Relaxed structures: amorphous Si79B21 oxynitride with 45% N

A learned potential made each cell by melting and quenching, and DFT then relaxed it at 0 K.

A cell of the glass, with its volume free (B8N28O34Si32), relaxed in r2SCAN+rVV10:
102
Lattice="10.5921 0 0 0 10.5921 0 0 0 10.5921" pbc="T T T"
N 2.393 0.911 0.148
B 0.678 4.368 0.082
Si 4.403 3.81 0.299
N 7.497 1.344 0.441
Si 10.34 8.707 0.426
O 9.143 9.805 0.426
N 1.383 3.123 0.468
N 6.057 3.882 0.484
Si 7.086 5.277 0.542
Si 3.558 10.209 0.477
Si 0.798 1.458 0.634
O 9.545 7.314 0.613
O 8.672 4.893 0.746
O 5.047 0.15 0.919
O 0.67 5.355 1.022
Si 9.767 5.917 1.356
Si 6.429 0.664 1.623
O 3.078 9.188 1.673
B 2.205 3.413 1.783
N 3.655 3.564 1.803
O 0.543 8.982 1.796
O 6.692 6.168 1.856
O 0.074 0.964 1.99
O 5.022 7.818 2.449
N 5.981 1.958 2.578
O 7.259 10.246 2.591
O 1.444 3.415 2.868
O 7.923 3.884 2.907
Si 0.304 10.18 2.872
O 9.636 5.971 2.958
Si 4.561 2.743 3.078
Si 3.857 8.721 3.057
Si 6.117 6.923 3.234
O 1.72 10.52 3.528
O 4.354 10.165 3.628
O 3.361 1.902 3.703
Si 6.951 2.843 3.69
Si 8.925 4.796 3.839
Si 7.904 9.599 3.927
N 7.257 8.003 4.043
N 9.662 9.769 3.992
Si 3.09 0.423 4.193
N 5.423 3.384 4.397
Si 1.362 3.828 4.469
O 2.379 5.167 4.496
N 5.228 6.036 4.502
N 3.313 7.965 4.532
N 10.159 3.831 4.568
N 8.113 2.21 4.732
N 7.824 5.504 4.893
Si 3.556 6.281 4.96
B 9.427 2.717 5.159
O 1.076 8.648 5.182
Si 7.877 7.128 5.402
Si 10.17 9.002 5.485
O 7.752 10.241 5.467
N 1.755 2.605 5.606
O 9.363 7.615 5.654
N 2.91 0.073 5.848
B 5.117 3.25 5.81
Si 6.321 5.4 5.777
Si 2.539 8.965 5.796
Si 8.12 1.161 6.081
N 9.744 1.92 6.367
Si 2.904 1.684 6.587
O 3.486 6.087 6.61
N 4.451 2.312 6.662
N 5.957 4.047 6.683
N 6.8 6.817 6.715
Si 0.648 2.626 6.941
O 6.869 1.397 7.016
O 0.541 4.265 7.123
O 10.179 9.455 7.073
N 2.618 8.291 7.321
B 2.977 6.903 7.572
Si 5.998 2.592 7.73
O 8.712 4.976 7.748
O 10.489 6.797 7.944
N 1.846 1.909 8.031
Si 10.261 5.206 8.079
Si 9.959 8.324 8.252
Si 6.939 7.072 8.396
N 8.19 8.319 8.577
B 7.772 4.601 8.693
O 8.345 0.117 8.764
N 7.477 3.23 8.805
B 7.52 9.591 8.776
O 2.689 6.702 8.933
O 5.448 7.605 8.898
Si 2.333 8.364 9.02
O 6.177 9.788 9.087
O 5.48 1.907 9.199
B 5.115 8.886 9.202
N 7.166 5.728 9.442
N 3.542 3.64 9.545
O 0.065 4.523 9.502
N 0.63 8.72 9.527
Si 2.493 2.359 9.584
N 3.733 9.242 9.656
O 10.202 1.426 10.106
Si 6.7 2.551 10.102
Si 8.806 0.596 10.24

A cell of the glass, with its volume free (B8N28O34Si32), relaxed in r2SCAN+rVV10:
102
Lattice="10.904 0 0 0 10.904 0 0 0 10.904" pbc="T T T"
O 4.058 6.412 0.027
O 3.079 0.619 0.052
O 10.368 7.923 0.131
N 3.14 8.892 0.094
O 0.781 10.228 0.092
Si 10.251 9.542 0.165
B 8.338 3.585 0.316
O 3.29 3.465 0.354
O 1.577 6.519 0.779
Si 4.575 9.342 0.912
N 7.364 0.663 1.295
O 0.597 3.049 1.299
Si 0.144 7.055 1.303
B 3.334 0.675 1.41
O 7.402 8.54 1.505
Si 2.269 3.245 1.604
Si 8.42 5.379 1.616
O 9.977 5.903 1.69
N 9.608 10.032 1.667
N 8.57 3.485 1.803
Si 7.929 10.025 1.881
N 3.996 10.507 2.053
N 2.738 1.705 2.206
N 4.958 8.245 2.252
Si 10.255 3.05 2.359
Si 7.937 1.826 2.506
O 0.542 8.084 2.5
Si 6.54 7.611 2.604
O 1.089 10.78 2.601
N 7.315 6.05 2.697
N 9.632 1.543 2.908
O 2.201 4.272 2.911
Si 10.256 10.892 2.986
B 1.849 1.068 3.072
Si 4.085 9.363 3.327
Si 1.045 9.235 3.475
O 7.721 10.25 3.483
O 10.588 4.051 3.559
O 7.055 1.954 3.863
O 2.567 9.002 3.895
Si 1.126 4.592 4.147
O 1.445 1.513 4.226
O 9.415 6.766 4.212
N 6.931 7.895 4.28
N 10.602 9.919 4.362
Si 7.825 6.41 4.493
N 0.957 6.248 4.582
Si 6.748 9.54 4.632
N 5.014 9.785 4.625
B 10.563 6.926 4.864
Si 6.853 1.484 5.464
N 1.319 3.751 5.627
Si 1.298 2.081 5.743
N 7.611 5.459 5.799
N 6.881 10.653 5.91
O 10.707 1.509 6.025
N 5.229 1.659 5.965
N 10.86 7.861 5.97
Si 5.131 10.774 6.028
Si 1.471 7.019 6.059
Si 10.609 9.563 6.095
O 8.165 2.003 6.267
O 1.221 10.015 6.485
O 2.846 7.792 6.613
N 2.425 1.435 6.76
O 10.104 4.988 6.842
Si 9.42 1.183 6.902
Si 0.733 4.47 7.124
N 9.374 10.366 7.129
Si 8.502 5.201 7.161
N 1.689 5.818 7.234
Si 4.072 1.726 7.287
N 4.126 10.65 7.341
Si 2.423 10.714 7.312
Si 2.9 6.731 7.918
O 4.347 6.146 8.298
N 0.883 3.439 8.447
O 7.492 8.659 8.377
N 9.654 1.881 8.453
B 10.82 2.599 8.533
N 8.217 4.003 8.496
N 4.154 2.648 8.592
N 8.174 6.291 8.561
Si 8.32 10.028 8.574
O 1.975 10.397 8.827
B 7.326 7.388 8.876
B 8.674 2.801 9.043
O 7.291 0.305 9.213
O 2.195 7.323 9.247
B 8.108 5.133 9.41
Si 5.088 5.989 9.75
O 6.265 7.118 9.752
O 9.326 9.886 9.828
Si 4.526 3.07 10.106
O 5.446 4.463 10.099
O 8.491 2.536 10.405
Si 2.264 10.24 10.373
Si 6.479 0.593 10.664
O 5.57 1.932 10.77
Si 2.708 7.264 10.77
O 5.66 10.066 10.846
N 8.133 4.943 10.866

A cell of the glass, with its volume free (B8N28O34Si32), relaxed in r2SCAN+rVV10:
102
Lattice="10.8621 0 0 0 10.8621 0 0 0 10.8621" pbc="T T T"
N 3.278 9.705 0.208
Si 10.642 10.33 0.249
N 5.048 0.563 0.342
Si 3.332 0.579 0.363
Si 5.935 1.981 0.513
Si 0.441 2.724 0.505
Si 8.359 3.111 0.577
N 7.583 1.529 0.67
O 5.193 6.798 0.734
Si 5.036 9.737 0.705
N 0.58 0.931 0.832
B 2.776 4.381 0.819
N 9.915 3.348 1.216
O 1.601 7.613 1.271
N 1.778 3.527 1.357
O 10.203 9.526 1.612
O 3.476 5.116 1.671
O 5.516 2.967 1.786
N 7.838 4.034 1.969
N 2.978 0.869 2.051
Si 4.569 6.193 2.085
B 9.259 4.06 2.314
Si 1.309 0.99 2.397
N 5.132 9.707 2.406
B 1.707 3.362 2.807
Si 1.911 7.327 2.841
Si 6.376 3.903 2.87
O 9.835 7.185 2.879
N 3.622 7.328 2.98
Si 10.297 8.734 3.047
Si 4.132 0.115 3.09
O 0.86 2.356 3.16
N 5.677 5.467 3.151
O 9.768 4.632 3.433
O 1.358 5.91 3.385
O 0.898 10.84 3.534
Si 4.508 8.623 3.597
N 1.021 8.46 3.745
O 5 1.216 3.848
O 2.386 3.919 3.871
Si 9.445 6.112 4.035
O 9.246 9.385 4.105
O 7.571 0.599 4.208
N 3.448 9.841 4.214
B 1.94 5.126 4.346
O 7.894 6.421 4.282
N 6.502 3.229 4.549
Si 6.316 6.41 4.456
O 5.691 7.917 4.483
Si 1.756 9.816 4.459
Si 6.323 1.513 4.699
Si 8.673 10.586 5.019
O 9.93 0.695 5.356
O 10.132 6.187 5.501
N 2.111 5.45 5.737
O 6.042 5.64 5.856
Si 5.95 4.034 6.019
N 1.506 10.397 6.043
O 6.058 1.055 6.244
O 4.367 3.725 6.247
O 2.475 8.226 6.398
Si 0.095 0.335 6.556
N 8.03 10.022 6.551
Si 3.047 4.443 6.811
Si 1.989 6.777 6.905
B 2.344 9.559 6.886
Si 10.126 5.842 7.098
Si 6.805 0.071 7.312
O 10.543 4.273 7.285
O 6.692 3.575 7.408
O 0.121 1.653 7.463
B 9.04 9.467 7.503
O 10.298 10.027 7.461
N 2.226 3.296 7.77
N 3.261 5.887 7.8
O 8.657 5.979 7.757
N 0.489 6.928 7.804
O 5.666 9.891 7.916
Si 0.491 3.104 8.017
B 4.377 9.924 7.981
N 3.093 9.979 7.987
N 8.982 8.477 8.499
N 7.303 1.072 8.583
Si 6.985 2.811 8.797
Si 8.326 6.935 9.086
Si 10.554 7.95 9.114
Si 2.413 3.054 9.446
Si 3.192 5.909 9.429
N 0.701 3.047 9.724
N 8.467 2.98 9.697
N 6.907 6.65 9.832
O 2.804 7.332 9.946
Si 8.29 1.157 9.972
O 5.784 2.898 9.954
O 9.766 6.781 9.99
O 2.97 1.693 10.105
N 0.623 9.093 10.115
O 9.449 0.061 10.164
N 3.058 4.469 10.241
B 6.133 7.383 10.687
O 6.04 8.803 10.739
Si 2.09 8.51 10.852

A cell of the glass, with its volume free (B8N26O33Si30), relaxed in r2SCAN+rVV10:
97
Lattice="10.5652 0 0 0 10.5652 0 0 0 10.5652" pbc="T T T"
O 6.213 8.535 0.197
O 4.839 6.285 0.66
O 3.104 0.112 0.893
N 2.1 5.755 0.865
N 0.556 8.892 0.902
Si 0.225 2.41 1.033
N 4.753 3.621 0.987
N 10.512 4.201 1.17
Si 3.77 5.204 1.222
N 9.097 2.269 1.427
Si 1.538 7.467 1.443
B 0.798 5.332 1.47
O 7.751 10.346 1.46
B 6.127 3.407 1.645
Si 6.606 9.178 1.615
N 7.247 4.366 1.764
Si 8.951 3.913 1.908
B 10.45 9.457 2.048
O 1.49 2.387 2.114
Si 7.988 1.236 2.154
N 6.393 2.043 2.205
Si 3.537 9.777 2.161
O 0.051 0.224 2.309
N 0.369 6.493 2.315
N 5.253 10.025 2.286
N 2.854 8.173 2.391
N 7.325 7.889 2.538
O 3.724 5.434 2.838
Si 5.248 1.024 3.01
O 9.726 8.837 3.025
B 7.477 4.945 3.116
B 6.353 7.027 3.18
O 5.148 7.578 3.346
N 3.308 0.604 3.354
B 10.115 0.713 3.524
Si 1.945 1.733 3.497
Si 3.681 6.946 3.461
O 8.759 0.92 3.611
N 8.783 4.524 3.567
O 6.618 5.799 3.716
Si 8.32 8.464 3.794
Si 10.5 6.732 3.99
N 0.62 1.065 4.419
O 2.586 2.903 4.425
O 7.31 9.495 4.595
N 5.34 1.263 4.686
O 1.1 7.629 4.73
N 0.491 5.285 4.833
N 9.025 7.347 4.858
Si 3.916 0.317 5.028
Si 9.64 4.35 5.095
N 3.408 6.706 5.123
O 4.054 9.317 5.062
O 9.553 2.752 5.362
Si 1.771 6.327 5.549
Si 0.089 1.747 5.937
B 5.901 1.449 6.004
Si 2.694 2.675 6.035
Si 4.104 8.012 6.098
O 3.153 1.096 6.214
Si 6.79 9.391 6.172
N 5.856 7.959 6.367
O 8.957 4.732 6.522
O 3.687 3.767 6.599
Si 9.004 7.765 6.571
O 1.219 2.671 6.672
N 6.079 0.248 6.816
O 5.829 5.299 6.789
N 6.09 2.564 6.93
O 10.155 0.644 6.976
N 8.3 9.269 6.957
O 1.734 5.904 7.119
O 10.499 7.739 7.166
Si 5.146 3.947 7.274
Si 6.392 6.699 7.39
N 3.198 8.309 7.376
N 8.078 6.678 7.542
B 8.993 5.56 7.585
Si 9.063 10.452 7.902
Si 6.506 1.359 8.118
Si 0.672 6.625 8.107
O 8.042 1.028 8.468
O 10.054 5.564 8.495
O 5.72 6.843 8.85
O 4.877 4.007 8.882
Si 2.65 8.544 8.85
O 9.7 9.764 9.225
N 1.926 10.052 9.21
O 1.422 7.447 9.268
O 5.779 1.679 9.559
O 3.231 2.117 9.736
Si 4.669 2.842 9.989
O 3.746 8.284 10.048
Si 0.457 10.029 10.101
Si 2.382 0.819 10.177
Si 5.132 7.476 10.178
N 0.716 1.209 10.478
